Relaxed structures: V3Mo3Sb2

In V3Mo3Sb2, one Mo atom in 12 was replaced by Fe or W. All runs used one cell of 32 atoms, in which the atoms and the lattice relaxed.

V3Mo3Sb2 (R32), relaxed in HISS:
{"group": "R32", "cell": {"a": 7.003, "c": 8.543}, "sites": [["Mo", "9e", 0, 0.7526, 0.5], ["Sb", "6c", 0, 0, 0.2419], ["V", "9d", 0, 0.254, 0]]}

V3Mo3Sb2 (R32), relaxed in HSE06:
{"group": "R32", "cell": {"a": 7.024, "c": 8.584}, "sites": [["Mo", "9e", 0, 0.7524, 0.5], ["Sb", "6c", 0, 0, 0.2427], ["V", "9d", 0, 0.253, 0]]}

Fe substituting for Mo in V3Mo3Sb2 (R32), 1 in 12, spin-polarized, relaxed in r2SCAN (doubtful):
32
Lattice="0 -0.0003 8.6303 -7.0597 4.0722 -2.8769 0 -8.1441 -2.8765" pbc="T T T"
Mo -6.184 -1.525 -4.316
V -0.884 -6.604 -2.865
V -4.422 -3.581 -2.896
V -4.436 -0.492 -2.853
Sb -3.534 -6.098 -2.099
Mo -1.747 -4.072 -1.438
Mo -6.187 -2.554 -1.444
Mo -2.664 0.518 -1.426
Mo -5.276 2.042 -1.447
Sb -3.534 -2.046 -0.777
V -1.736 -6.094 -0.018
V -4.422 -4.563 0.02
V -0.884 -1.54 -0.012
V -5.275 0 0
Sb -0.006 -4.064 0.779
Mo -5.276 -2.042 1.447
Mo -2.664 -0.518 1.426
Mo -6.187 2.554 1.444
Mo -2.67 -3.555 1.45
Sb -0.026 -0.01 2.128
V -0.888 -5.612 2.871
V -5.268 -4.072 2.877
V -0.888 -2.533 2.882
V -4.436 0.492 2.853
Sb -3.493 -1.985 3.675
Mo -2.67 -4.589 4.304
Fe -1.734 0 4.315
Mo -6.184 1.525 4.316
Sb -0.006 -4.08 4.975
Sb -3.493 1.985 4.955
V -1.736 -2.05 5.772
Sb -0.026 0.01 6.502

Fe substituting for Mo in V3Mo3Sb2 (R32), 1 in 12, spin-polarized, relaxed in PBEsol:
32
Lattice="0 -0.0037 8.5672 -7.0057 4.042 -2.8575 0 -8.0803 -2.8523" pbc="T T T"
Mo -6.134 -1.514 -4.284
V -4.39 -3.546 -2.878
V -0.876 -6.557 -2.841
V -4.403 -0.49 -2.829
Sb -3.505 -6.045 -2.082
Mo -1.731 -4.04 -1.426
Mo -6.139 -2.534 -1.434
Mo -2.643 0.513 -1.414
Mo -5.235 2.03 -1.439
Sb -3.505 -2.035 -0.77
V -1.722 -6.059 -0.008
V -4.39 -4.534 0.026
V -0.876 -1.524 -0.012
V -5.233 0 0
Sb -0.007 -4.033 0.773
Mo -2.649 -3.531 1.444
Mo -5.235 -2.03 1.439
Mo -2.643 -0.513 1.414
Mo -6.139 2.534 1.434
Sb -0.033 -0.013 2.123
V -4.403 0.49 2.829
V -0.882 -5.566 2.852
V -5.228 -4.042 2.857
V -0.882 -2.518 2.863
Sb -3.459 -1.96 3.649
Mo -2.649 -4.553 4.271
Fe -1.729 -0.002 4.284
Mo -6.134 1.514 4.284
Sb -0.007 -4.051 4.942
Sb -3.459 1.956 4.918
V -1.722 -2.025 5.723
Sb -0.033 0.009 6.444

W substituting for Mo in V3Mo3Sb2 (R32), 1 in 12, relaxed in r2SCAN:
32
Lattice="0 -0.0052 8.6349 -7.0643 4.0849 -2.8808 0 -8.1645 -2.8734" pbc="T T T"
Mo -6.193 -1.509 -4.317
Sb -7.059 -4.077 -3.671
V -4.426 -3.596 -2.873
Sb -7.062 0 -2.088
Mo -1.747 -4.082 -1.437
Mo -6.199 -2.574 -1.437
Mo -5.278 2.041 -1.44
Sb -3.535 -2.037 -0.785
V -1.741 -6.118 -0.001
V -4.426 -4.569 -0.001
V -0.898 -1.558 0.002
V -5.271 0 0
Sb -3.535 2.037 0.785
Mo -2.658 -3.555 1.438
Mo -5.278 -2.041 1.44
Mo -2.656 -0.528 1.448
Mo -6.199 2.574 1.437
Sb -3.536 -6.118 2.094
Sb -7.062 0 2.088
V -0.9 -5.648 2.88
V -5.27 -4.085 2.881
V -0.9 -2.522 2.882
V -4.421 0.483 2.885
Sb -3.536 -2.052 3.667
Sb -7.059 4.077 3.671
Mo -2.658 -4.614 4.323
W -1.745 -0.003 4.317
Mo -6.193 1.509 4.317
V -4.421 -0.488 5.75
V -0.898 -6.612 5.76
V -1.741 -2.052 5.763
Mo -2.656 0.523 7.187

W substituting for Mo in V3Mo3Sb2 (R32), 1 in 12, relaxed in PBEsol:
32
Lattice="0 -0.005 8.5807 -7.0227 4.0605 -2.8626 0 -8.1159 -2.8555" pbc="T T T"
Mo -6.157 -1.499 -4.29
Sb -7.017 -4.053 -3.651
V -4.401 -3.575 -2.855
Sb -7.021 0 -2.074
Mo -1.736 -4.058 -1.428
Mo -6.162 -2.559 -1.428
Mo -5.246 2.028 -1.43
Sb -3.514 -2.025 -0.782
V -1.729 -6.08 -0.002
V -4.401 -4.541 -0.001
V -0.893 -1.55 0.002
V -5.239 0 0
Sb -3.514 2.025 0.782
Mo -2.643 -3.533 1.429
Mo -5.246 -2.028 1.43
Mo -2.641 -0.526 1.438
Mo -6.162 2.559 1.428
Sb -3.516 -6.08 2.079
Sb -7.021 0 2.074
V -0.896 -5.614 2.862
V -5.238 -4.06 2.863
V -0.896 -2.506 2.863
V -4.397 0.48 2.867
Sb -3.516 -2.041 3.646
Sb -7.017 4.053 3.651
Mo -2.643 -4.588 4.296
W -1.734 -0.003 4.29
Mo -6.157 1.499 4.29
V -0.893 -6.571 5.724
V -1.729 -2.041 5.727
V -4.397 -0.485 5.714
Mo -2.641 0.521 7.142

W substituting for Mo in V3Mo3Sb2 (R32), 1 in 12, relaxed in HISS:
32
Lattice="0 -0.0047 8.5421 -7.0019 4.0497 -2.8496 0 -8.0947 -2.8429" pbc="T T T"
Mo -6.139 -1.495 -4.27
Sb -6.994 -4.043 -3.639
V -0.894 -6.547 -2.844
V -4.386 -3.567 -2.839
Sb -6.999 -0.001 -2.062
Mo -1.737 -4.047 -1.421
Mo -6.145 -2.554 -1.423
Mo -5.233 2.023 -1.424
Sb -3.506 -2.017 -0.778
V -1.724 -6.064 -0.002
V -4.386 -4.528 -0.004
V -0.894 -1.548 0.001
V -5.223 0 0
Sb -6.994 -4.052 0.796
Sb -3.506 2.017 0.778
Mo -2.632 -3.525 1.421
Mo -5.233 -2.023 1.424
Mo -2.629 -0.523 1.436
Mo -6.145 2.554 1.423
Sb -3.507 -6.062 2.069
Sb -6.999 0.001 2.062
V -0.893 -5.6 2.849
V -5.219 -4.05 2.85
V -0.893 -2.5 2.85
V -4.384 0.477 2.854
Sb -3.507 -2.037 3.63
Mo -2.632 -4.574 4.279
W -1.732 -0.002 4.271
Mo -6.139 1.495 4.27
V -1.724 -2.035 5.702
V -4.384 -0.482 5.688
Mo -2.629 0.518 7.106

W substituting for Mo in V3Mo3Sb2 (R32), 1 in 12, relaxed in HSE06:
32
Lattice="0 -0.005 8.5845 -7.0227 4.0614 -2.8639 0 -8.1178 -2.8568" pbc="T T T"
Mo -6.157 -1.501 -4.291
Sb -7.016 -4.054 -3.648
V -0.891 -6.571 -2.857
V -4.396 -3.571 -2.854
Sb -7.02 0 -2.079
Mo -1.741 -4.059 -1.428
Mo -6.161 -2.557 -1.429
Mo -5.25 2.029 -1.431
Sb -3.515 -2.024 -0.776
V -1.735 -6.081 -0.002
V -4.396 -4.546 -0.002
V -0.891 -1.547 0.001
V -5.245 0 0
Sb -3.515 2.024 0.776
Mo -2.64 -3.537 1.428
Mo -5.25 -2.029 1.431
Mo -2.638 -0.523 1.441
Mo -6.161 2.557 1.429
Sb -3.517 -6.08 2.086
Sb -7.02 0 2.079
V -0.893 -5.612 2.863
V -5.243 -4.061 2.864
V -0.893 -2.511 2.865
V -4.393 0.484 2.869
Sb -3.517 -2.043 3.641
Sb -7.016 4.054 3.648
Mo -2.64 -4.585 4.3
W -1.738 -0.002 4.292
Mo -6.157 1.501 4.291
V -1.735 -2.042 5.73
V -4.393 -0.489 5.716
Mo -2.638 0.518 7.144
